Relaxed structures from a DFT study of Ti(CH3C(CH3)O) adsorbed on Si-terminated C49-TiSi2(021) (axes a < c < b)

They can include metastable forms and reference structures, such as a clean host or a free molecule. Learned potentials proposed many of the starting structures, and made any amorphous part.

A slab (C3H6OSi60Ti31), relaxed in rev-vdW-DF2 with the first 50 atoms held:
101
Lattice="11.7086 0 0 -1.6479 11.592 0 0 0 27.5" pbc="T T F"
Si 1.822 2.099 6
Si 10.859 4.418 6
Si 8.188 6.736 6
Si 5.517 9.055 6
Si 2.845 11.373 6
Si 8.806 2.053 6.371
Si 6.135 4.371 6.371
Si 3.464 6.689 6.371
Si 0.793 9.008 6.371
Si 9.83 11.326 6.371
Ti 7.108 0.096 7.026
Ti 4.437 2.414 7.026
Ti 1.766 4.732 7.026
Ti -0.906 7.051 7.026
Ti 8.132 9.369 7.026
Ti 11.299 2.226 7.299
Ti 8.627 4.544 7.299
Ti 5.956 6.863 7.299
Ti 3.285 9.181 7.299
Ti 0.614 11.499 7.299
Si 9.6 0.269 7.954
Si 6.929 2.587 7.954
Si 4.258 4.906 7.954
Si 1.586 7.224 7.954
Si -1.085 9.543 7.954
Si 4.876 0.222 8.325
Si 2.205 2.541 8.325
Si -0.466 4.859 8.325
Si 8.571 7.177 8.325
Si 5.9 9.496 8.325
Si 0.732 0.844 9.162
Si 9.77 3.162 9.162
Si 7.098 5.481 9.162
Si 4.427 7.799 9.162
Si 1.756 10.117 9.162
Si 7.717 0.797 9.533
Si 5.045 3.115 9.533
Si 2.374 5.434 9.533
Si -0.297 7.752 9.533
Si 8.74 10.07 9.533
Ti 3.347 1.158 10.188
Ti 0.676 3.477 10.188
Ti 9.713 5.795 10.188
Ti 7.042 8.114 10.188
Ti 4.371 10.432 10.188
Ti 10.209 0.97 10.46
Ti 7.538 3.289 10.46
Ti 4.866 5.607 10.46
Ti 2.195 7.926 10.46
Ti -0.476 10.244 10.46
Si 5.84 1.341 11.131
Si 3.17 3.653 11.138
Si 0.506 5.971 11.131
Si 9.539 8.287 11.126
Si 6.863 10.611 11.127
Si 1.143 1.317 11.526
Si 10.187 3.634 11.515
Si 7.503 5.948 11.511
Si 4.833 8.265 11.51
Si 2.165 10.597 11.515
Si 8.709 1.946 12.307
Si 6.039 4.265 12.333
Si 3.373 6.579 12.333
Si 0.701 8.895 12.306
Si 9.743 11.226 12.346
Si 3.919 1.823 12.809
Si 1.253 4.136 12.809
Si 10.311 6.454 12.804
Si 7.631 8.793 12.762
Si 4.939 11.117 12.804
Ti 8.589 4.486 13.34
Ti 3.233 9.135 13.339
Ti 0.562 11.438 13.349
Ti 11.246 2.165 13.351
Ti 5.919 6.82 13.36
Ti 10.185 9.002 13.536
Ti 7.48 11.351 13.537
Ti 6.463 2.049 13.608
Ti 3.787 4.363 13.618
Ti 1.119 6.687 13.608
Si 4.782 0.125 14.359
Si 2.112 2.433 14.367
Si -0.55 4.752 14.359
Si 8.494 6.962 14.373
Si 5.697 9.389 14.372
Si 8.885 2.134 14.627
Si 0.863 9.097 14.625
Si 6.22 4.47 14.651
Si 3.55 6.787 14.651
Si 9.839 11.329 14.825
Ti 8.038 9.264 15.387
O 8.76 10.107 16.839
C 9.726 11.187 16.809
H 9.825 1.104 17.045
H -0.323 9.8 17.03
H -0.229 1.672 17.404
H 0.081 11.504 17.385
C 10.79 0.819 17.49
C -0.698 10.732 17.478
H -0.885 10.545 18.549
H 10.624 0.605 18.559

A slab (C3H6OSi60Ti31), relaxed in rev-vdW-DF2 with the first 50 atoms held:
101
Lattice="11.7086 0 0 -1.6479 11.592 0 0 0 27.5" pbc="T T F"
Si 1.822 2.099 6
Si 10.859 4.418 6
Si 8.188 6.736 6
Si 5.517 9.055 6
Si 2.845 11.373 6
Si 8.806 2.053 6.371
Si 6.135 4.371 6.371
Si 3.464 6.689 6.371
Si 0.793 9.008 6.371
Si 9.83 11.326 6.371
Ti 7.108 0.096 7.026
Ti 4.437 2.414 7.026
Ti 1.766 4.732 7.026
Ti -0.906 7.051 7.026
Ti 8.132 9.369 7.026
Ti 11.299 2.226 7.299
Ti 8.627 4.544 7.299
Ti 5.956 6.863 7.299
Ti 3.285 9.181 7.299
Ti 0.614 11.499 7.299
Si 9.6 0.269 7.954
Si 6.929 2.587 7.954
Si 4.258 4.906 7.954
Si 1.586 7.224 7.954
Si -1.085 9.543 7.954
Si 4.876 0.222 8.325
Si 2.205 2.541 8.325
Si -0.466 4.859 8.325
Si 8.571 7.177 8.325
Si 5.9 9.496 8.325
Si 0.732 0.844 9.162
Si 9.77 3.162 9.162
Si 7.098 5.481 9.162
Si 4.427 7.799 9.162
Si 1.756 10.117 9.162
Si 7.717 0.797 9.533
Si 5.045 3.115 9.533
Si 2.374 5.434 9.533
Si -0.297 7.752 9.533
Si 8.74 10.07 9.533
Ti 3.347 1.158 10.188
Ti 0.676 3.477 10.188
Ti 9.713 5.795 10.188
Ti 7.042 8.114 10.188
Ti 4.371 10.432 10.188
Ti 10.209 0.97 10.46
Ti 7.538 3.289 10.46
Ti 4.866 5.607 10.46
Ti 2.195 7.926 10.46
Ti -0.476 10.244 10.46
Si 5.83 1.33 11.127
Si 3.164 3.662 11.126
Si 0.499 5.974 11.133
Si 9.546 8.285 11.128
Si 6.872 10.602 11.114
Si 1.139 1.326 11.514
Si 10.186 3.644 11.532
Si 7.522 5.956 11.517
Si 4.832 8.264 11.506
Si 2.16 10.583 11.507
Si 8.718 1.952 12.339
Si 6.041 4.28 12.314
Si 3.369 6.584 12.332
Si 0.706 8.9 12.328
Si 9.749 11.217 12.318
Si 4.988 11.112 12.722
Si 3.91 1.872 12.777
Si 1.243 4.147 12.8
Si 10.293 6.454 12.807
Si 7.651 8.771 12.784
Ti 5.921 6.814 13.339
Ti 0.57 11.463 13.344
Ti 11.236 2.163 13.374
Ti 8.575 4.476 13.375
Ti 3.265 9.144 13.36
Ti 6.42 2.092 13.527
Ti 7.54 11.29 13.536
Ti 3.785 4.375 13.6
Ti 1.123 6.689 13.61
Ti 10.164 9.003 13.599
Si 4.621 0.115 14.38
Si 2.108 2.456 14.353
Si -0.539 4.772 14.373
Si 8.495 7.078 14.36
Si 5.824 9.27 14.363
Si 6.208 4.465 14.634
Si 0.882 9.116 14.642
Si 9.922 11.41 14.643
Si 8.784 2.046 14.697
Si 3.564 6.792 14.651
Ti 5.245 11.526 15.317
H 5.212 2.261 16.872
C 5.194 0.097 16.985
H 3.576 1.545 16.969
H 3.183 9.556 17.025
H 1.696 10.562 17.084
O 4.878 11.57 17.162
C 4.617 1.449 17.31
C 2.745 10.489 17.407
H 4.634 1.568 18.41
H 2.758 10.445 18.511

A slab (C3H6OSi60Ti31), relaxed in rev-vdW-DF2 with the first 50 atoms held:
101
Lattice="11.7086 0 0 -1.6479 11.592 0 0 0 27.5" pbc="T T F"
Si 1.822 2.099 6
Si 10.859 4.418 6
Si 8.188 6.736 6
Si 5.517 9.055 6
Si 2.845 11.373 6
Si 8.806 2.053 6.371
Si 6.135 4.371 6.371
Si 3.464 6.689 6.371
Si 0.793 9.008 6.371
Si 9.83 11.326 6.371
Ti 7.108 0.096 7.026
Ti 4.437 2.414 7.026
Ti 1.766 4.732 7.026
Ti -0.906 7.051 7.026
Ti 8.132 9.369 7.026
Ti 11.299 2.226 7.299
Ti 8.627 4.544 7.299
Ti 5.956 6.863 7.299
Ti 3.285 9.181 7.299
Ti 0.614 11.499 7.299
Si 9.6 0.269 7.954
Si 6.929 2.587 7.954
Si 4.258 4.906 7.954
Si 1.586 7.224 7.954
Si -1.085 9.543 7.954
Si 4.876 0.222 8.325
Si 2.205 2.541 8.325
Si -0.466 4.859 8.325
Si 8.571 7.177 8.325
Si 5.9 9.496 8.325
Si 0.732 0.844 9.162
Si 9.77 3.162 9.162
Si 7.098 5.481 9.162
Si 4.427 7.799 9.162
Si 1.756 10.117 9.162
Si 7.717 0.797 9.533
Si 5.045 3.115 9.533
Si 2.374 5.434 9.533
Si -0.297 7.752 9.533
Si 8.74 10.07 9.533
Ti 3.347 1.158 10.188
Ti 0.676 3.477 10.188
Ti 9.713 5.795 10.188
Ti 7.042 8.114 10.188
Ti 4.371 10.432 10.188
Ti 10.209 0.97 10.46
Ti 7.538 3.289 10.46
Ti 4.866 5.607 10.46
Ti 2.195 7.926 10.46
Ti -0.476 10.244 10.46
Si 5.836 1.337 11.14
Si 0.509 5.963 11.133
Si 9.534 8.296 11.134
Si 3.171 3.65 11.158
Si 6.878 10.617 11.164
Si 1.133 1.304 11.507
Si 10.153 3.646 11.461
Si 7.498 5.945 11.502
Si 4.83 8.254 11.504
Si 2.173 10.574 11.468
Si 8.703 1.916 12.302
Si 6.03 4.257 12.328
Si 3.373 6.565 12.33
Si 0.681 8.876 12.29
Si 9.77 11.266 12.512
Si 7.644 8.808 12.732
Si 3.917 1.826 12.826
Si 1.268 4.146 12.812
Si 10.312 6.466 12.763
Si 4.959 11.116 12.782
Ti 11.201 2.311 13.262
Ti 8.598 4.466 13.292
Ti 3.196 9.141 13.293
Ti 0.68 11.397 13.303
Ti 5.933 6.811 13.351
Ti 10.196 8.956 13.545
Ti 6.477 2.051 13.607
Ti 3.795 4.372 13.647
Ti 1.129 6.699 13.598
Ti 7.472 11.336 13.687
Si 4.826 0.118 14.333
Si -0.55 4.798 14.328
Si 8.497 6.814 14.401
Si 5.485 9.284 14.392
Si 2.064 2.402 14.462
Si 8.898 2.19 14.599
Si 6.248 4.474 14.639
Si 3.568 6.831 14.642
Si 0.862 9.107 14.604
Si 0.442 0.559 14.807
Ti 7.721 8.995 15.235
O 8.335 10.79 15.568
C 9.46 11.369 16.297
H -1.253 9.42 16.388
H 10.108 1.666 16.767
C 10.155 10.249 17.055
C 10.612 0.831 17.274
H -0.636 10.61 17.545
H 11.465 1.243 17.835
H 9.486 9.849 17.84
H 9.904 0.38 17.989

A slab (C3H6OSi60Ti31), relaxed in rev-vdW-DF2 with the first 50 atoms held:
101
Lattice="11.7086 0 0 -1.6479 11.592 0 0 0 27.5" pbc="T T F"
Si 1.822 2.099 6
Si 10.859 4.418 6
Si 8.188 6.736 6
Si 5.517 9.055 6
Si 2.845 11.373 6
Si 8.806 2.053 6.371
Si 6.135 4.371 6.371
Si 3.464 6.689 6.371
Si 0.793 9.008 6.371
Si 9.83 11.326 6.371
Ti 7.108 0.096 7.026
Ti 4.437 2.414 7.026
Ti 1.766 4.732 7.026
Ti -0.906 7.051 7.026
Ti 8.132 9.369 7.026
Ti 11.299 2.226 7.299
Ti 8.627 4.544 7.299
Ti 5.956 6.863 7.299
Ti 3.285 9.181 7.299
Ti 0.614 11.499 7.299
Si 9.6 0.269 7.954
Si 6.929 2.587 7.954
Si 4.258 4.906 7.954
Si 1.586 7.224 7.954
Si -1.085 9.543 7.954
Si 4.876 0.222 8.325
Si 2.205 2.541 8.325
Si -0.466 4.859 8.325
Si 8.571 7.177 8.325
Si 5.9 9.496 8.325
Si 0.732 0.844 9.162
Si 9.77 3.162 9.162
Si 7.098 5.481 9.162
Si 4.427 7.799 9.162
Si 1.756 10.117 9.162
Si 7.717 0.797 9.533
Si 5.045 3.115 9.533
Si 2.374 5.434 9.533
Si -0.297 7.752 9.533
Si 8.74 10.07 9.533
Ti 3.347 1.158 10.188
Ti 0.676 3.477 10.188
Ti 9.713 5.795 10.188
Ti 7.042 8.114 10.188
Ti 4.371 10.432 10.188
Ti 10.209 0.97 10.46
Ti 7.538 3.289 10.46
Ti 4.866 5.607 10.46
Ti 2.195 7.926 10.46
Ti -0.476 10.244 10.46
Si 5.834 1.334 11.119
Si 3.164 3.663 11.127
Si 0.5 5.973 11.134
Si 9.546 8.286 11.128
Si 6.87 10.601 11.118
Si 1.137 1.325 11.514
Si 10.187 3.642 11.532
Si 7.517 5.952 11.517
Si 4.832 8.268 11.511
Si 2.161 10.583 11.51
Si 8.72 1.952 12.34
Si 6.039 4.269 12.32
Si 3.369 6.586 12.331
Si 0.704 8.898 12.331
Si 9.744 11.217 12.318
Si 4.972 11.115 12.715
Si 3.909 1.854 12.775
Si 1.246 4.143 12.806
Si 10.294 6.454 12.804
Si 7.649 8.772 12.782
Ti 5.921 6.811 13.341
Ti 0.56 11.458 13.335
Ti 11.237 2.163 13.376
Ti 8.576 4.475 13.373
Ti 3.255 9.143 13.369
Ti 6.421 2.08 13.534
Ti 7.528 11.291 13.537
Ti 3.786 4.371 13.597
Ti 1.12 6.687 13.61
Ti 10.162 9.001 13.599
Si 4.622 0.111 14.368
Si 2.116 2.452 14.361
Si -0.541 4.773 14.373
Si 8.499 7.077 14.36
Si 5.836 9.254 14.386
Si 6.216 4.475 14.641
Si 3.559 6.788 14.648
Si 0.881 9.119 14.648
Si 9.912 11.411 14.643
Si 8.789 2.039 14.705
Ti 5.276 11.529 15.268
H 5.403 2.772 16.892
O 6.885 0.532 17.163
H 4.364 1.397 17.185
C 5.119 2.039 17.676
C 6.304 1.229 18.041
H 4.679 2.563 18.532
C 6.854 1.251 19.425
H 7.694 0.556 19.527
H 7.192 2.275 19.664
H 6.066 1.01 20.156
